Relaxed structures from a DFT study of SiMe3(NMe2) adsorbed on hydroxylated anatase TiO2(001), with 4.7 terminal OH per nm²

They can include metastable forms and reference structures, such as a clean host or a free molecule. Learned potentials proposed many of the starting structures, and made any amorphous part.

A slab (C5H27NO78SiTi36), relaxed in r2SCAN+rVV10 with the first 63 atoms held:
148
Lattice="11.3252 0 0 0 11.3252 0 0 0 33" pbc="T T F"
H 8.209 0.358 5
H 1.219 0.565 5.51
H 5.074 3.08 5.616
O 7.602 0.597 5.709
H 11.316 2.146 5.725
O 0.296 0.587 5.818
O 3.492 0.589 5.821
H 3.692 1.567 5.768
H 7.426 2.144 5.76
O 11.254 3.138 5.788
O 4.137 3.077 5.883
O 7.269 3.125 5.881
O 0.017 5.879 6.621
O 3.733 5.895 6.627
O 7.56 5.909 6.598
O 11.28 9.149 6.622
O 3.805 9.166 6.598
O 7.571 9.197 6.658
Ti 11.31 4.165 7.205
Ti 3.755 10.856 7.22
Ti 7.536 10.867 7.233
Ti 3.772 4.221 7.28
Ti 7.527 4.213 7.252
Ti 11.322 10.812 7.269
Ti -0.001 7.499 7.414
Ti 3.772 7.538 7.405
Ti 7.549 7.511 7.417
O 9.453 11.131 7.65
O 5.666 11.151 7.643
O 1.909 3.917 7.657
O 9.411 4.004 7.693
O 5.644 4.198 7.778
O 5.663 7.532 7.775
O 9.434 7.519 7.785
O 1.884 7.566 7.78
O 1.871 10.9 7.752
O 3.765 3.738 9.233
O 7.541 3.722 9.218
O 11.323 3.737 9.187
O 7.551 11.246 9.197
O 11.315 11.25 9.237
O 3.781 11.277 9.204
O 3.774 7.502 9.328
O 7.546 7.479 9.333
O 11.324 7.494 9.337
Ti 1.874 3.714 9.639
Ti 9.431 3.734 9.633
Ti 5.655 11.305 9.639
Ti 9.438 11.298 9.65
Ti 5.659 3.75 9.663
Ti 1.887 7.501 9.727
Ti 5.658 7.518 9.728
Ti 9.437 7.51 9.728
Ti 1.89 11.271 9.658
O 1.877 1.839 10.058
O 5.665 1.846 10.059
O 9.434 1.844 10.06
O 1.883 5.615 10.093
O 5.657 5.631 10.125
O 9.435 5.617 10.103
O 1.894 9.389 10.119
O 5.66 9.404 10.093
O 9.427 9.398 10.096
O 5.655 11.297 11.623
O 9.426 11.28 11.601
O 1.885 3.728 11.672
O 5.644 3.731 11.693
O 9.438 3.725 11.684
O 1.873 7.513 11.67
O 5.672 7.519 11.697
O 9.426 7.507 11.695
O 1.89 11.295 11.657
Ti 1.881 9.416 12.04
Ti 5.667 9.417 12.034
Ti 9.424 9.403 12.034
Ti 5.663 1.844 12.105
Ti 9.418 1.833 12.068
Ti 1.888 1.865 12.099
Ti 1.876 5.616 12.095
Ti 5.665 5.596 12.123
Ti 9.432 5.583 12.13
O 3.772 9.417 12.43
O 7.547 9.44 12.441
O 11.317 9.418 12.436
O 0.001 1.831 12.511
O 7.547 1.874 12.498
O 3.773 5.637 12.531
O 11.319 5.606 12.548
O 3.758 1.84 12.556
O 7.541 5.621 12.587
O 9.445 1.329 13.941
O 5.666 1.518 14.029
O 1.891 6.03 13.995
O 1.885 9.375 13.99
O 5.658 9.421 13.982
O 9.432 9.416 13.991
O 1.854 1.685 14.1
O 5.625 5.794 14.118
O 9.452 5.81 14.097
Ti 3.773 9.411 14.346
Ti 11.309 1.366 14.449
Ti 7.545 9.39 14.379
Ti 11.318 9.391 14.356
Ti 7.566 1.336 14.478
Ti 3.777 1.408 14.522
Ti 0.01 6.075 14.522
Ti 3.767 6.097 14.483
Ti 7.549 6.037 14.567
O 3.807 7.768 15.139
O 7.535 7.742 15.161
O 11.296 7.765 15.164
O 0.043 11.034 15.155
O 3.749 11.043 15.161
O 7.524 10.977 15.246
O 7.791 2.461 15.764
O 10.857 2.541 15.813
H 9.886 2.61 15.902
H 0.044 4.039 15.95
H 7.631 3.982 15.886
O 0.298 5.004 15.93
O 3.394 4.965 15.906
O 3.883 2.447 15.961
H 3.747 3.439 15.961
O 7.553 4.983 15.992
H 2.438 4.96 16.106
H 9.178 0.433 17.112
H 7.058 2.174 17.119
H 5.022 0.957 17.508
H 6.477 11.28 17.676
H 9.087 3.865 17.792
H 5.058 3.239 17.925
C 5.907 0.77 18.116
N 6.745 1.999 18.127
C 9.222 0.383 18.201
H 6.549 4.088 18.373
H 10.278 0.385 18.482
C 5.956 3.19 18.539
H 8.798 10.749 18.508
C 9.231 3.442 18.789
H 10.306 3.309 18.931
Si 8.366 1.815 19.003
H 5.61 0.522 19.135
H 8.888 4.183 19.513
H 5.681 3.103 19.59
C 7.96 1.472 20.788
H 7.413 0.537 20.918
H 8.894 1.379 21.348
H 7.387 2.278 21.25

A slab (C5H27NO78SiTi36), relaxed in r2SCAN+rVV10 with the first 63 atoms held:
148
Lattice="11.3252 0 0 0 11.3252 0 0 0 33" pbc="T T F"
H 8.209 0.358 5
H 1.219 0.565 5.51
H 5.074 3.08 5.616
O 7.602 0.597 5.709
H 11.316 2.146 5.725
O 0.296 0.587 5.818
O 3.492 0.589 5.821
H 3.692 1.567 5.768
H 7.426 2.144 5.76
O 11.254 3.138 5.788
O 4.137 3.077 5.883
O 7.269 3.125 5.881
O 0.017 5.879 6.621
O 3.733 5.895 6.627
O 7.56 5.909 6.598
O 11.28 9.149 6.622
O 3.805 9.166 6.598
O 7.571 9.197 6.658
Ti 11.31 4.165 7.205
Ti 3.755 10.856 7.22
Ti 7.536 10.867 7.233
Ti 3.772 4.221 7.28
Ti 7.527 4.213 7.252
Ti 11.322 10.812 7.269
Ti -0.001 7.499 7.414
Ti 3.772 7.538 7.405
Ti 7.549 7.511 7.417
O 9.453 11.131 7.65
O 5.666 11.151 7.643
O 1.909 3.917 7.657
O 9.411 4.004 7.693
O 5.644 4.198 7.778
O 5.663 7.532 7.775
O 9.434 7.519 7.785
O 1.884 7.566 7.78
O 1.871 10.9 7.752
O 3.765 3.738 9.233
O 7.541 3.722 9.218
O 11.323 3.737 9.187
O 7.551 11.246 9.197
O 11.315 11.25 9.237
O 3.781 11.277 9.204
O 3.774 7.502 9.328
O 7.546 7.479 9.333
O 11.324 7.494 9.337
Ti 1.874 3.714 9.639
Ti 9.431 3.734 9.633
Ti 5.655 11.305 9.639
Ti 9.438 11.298 9.65
Ti 5.659 3.75 9.663
Ti 1.887 7.501 9.727
Ti 5.658 7.518 9.728
Ti 9.437 7.51 9.728
Ti 1.89 11.271 9.658
O 1.877 1.839 10.058
O 5.665 1.846 10.059
O 9.434 1.844 10.06
O 1.883 5.615 10.093
O 5.657 5.631 10.125
O 9.435 5.617 10.103
O 1.894 9.389 10.119
O 5.66 9.404 10.093
O 9.427 9.398 10.096
O 5.657 11.298 11.626
O 9.426 11.279 11.598
O 1.888 3.728 11.672
O 5.646 3.731 11.693
O 9.438 3.725 11.684
O 1.872 7.512 11.671
O 5.672 7.519 11.696
O 9.43 7.507 11.694
O 1.892 11.295 11.658
Ti 1.881 9.416 12.039
Ti 5.667 9.417 12.033
Ti 9.427 9.403 12.033
Ti 5.664 1.845 12.111
Ti 9.421 1.832 12.066
Ti 1.889 1.865 12.103
Ti 1.877 5.615 12.095
Ti 5.664 5.596 12.122
Ti 9.434 5.582 12.128
O 3.772 9.414 12.427
O 7.548 9.437 12.438
O 11.317 9.421 12.436
O 0.002 1.835 12.512
O 7.549 1.877 12.503
O 3.775 5.638 12.531
O 11.32 5.605 12.549
O 3.761 1.841 12.562
O 7.542 5.625 12.585
O 9.448 1.311 13.932
O 5.671 1.535 14.04
O 1.893 6.022 13.999
O 1.885 9.366 13.989
O 5.658 9.417 13.981
O 9.433 9.41 13.99
O 1.853 1.685 14.101
O 5.628 5.794 14.117
O 9.452 5.812 14.096
Ti 3.772 9.407 14.342
Ti 7.546 9.389 14.372
Ti 11.319 9.389 14.357
Ti 7.574 1.342 14.48
Ti 3.777 1.411 14.53
Ti 11.307 1.364 14.453
Ti 0.011 6.072 14.524
Ti 3.769 6.094 14.485
Ti 7.55 6.041 14.562
O 3.808 7.765 15.141
O 3.745 11.04 15.146
O 7.534 7.742 15.162
O 11.297 7.762 15.166
O 0.045 11.03 15.156
O 7.526 10.979 15.229
O 7.849 2.46 15.768
O 10.836 2.536 15.81
H 9.86 2.601 15.886
H 0.026 4.034 15.948
H 7.668 3.99 15.863
O 0.284 4.998 15.93
O 3.409 4.966 15.914
O 3.868 2.434 15.978
H 3.758 3.428 15.986
O 7.56 4.984 15.99
H 2.455 4.956 16.119
H 5.717 0.081 16.945
H 7.415 2.393 17.222
H 8.937 0.124 17.3
H 5.158 2.725 17.91
H 6.106 4.22 17.955
C 5.653 11.299 18.029
H 5.624 10.227 18.241
N 7.223 2.466 18.281
H 8.439 4.184 18.291
H 4.706 0.404 18.357
C 5.964 3.246 18.424
C 8.728 11.262 18.356
H 8.654 10.177 18.474
H 9.3 2.668 18.627
C 8.384 3.228 18.811
H 9.579 0.274 18.949
Si 7.125 0.714 18.866
H 5.729 3.371 19.482
H 8.26 3.393 19.881
C 6.928 0.8 20.716
H 6.016 1.322 21.011
H 6.858 11.108 21.112
H 7.776 1.28 21.207
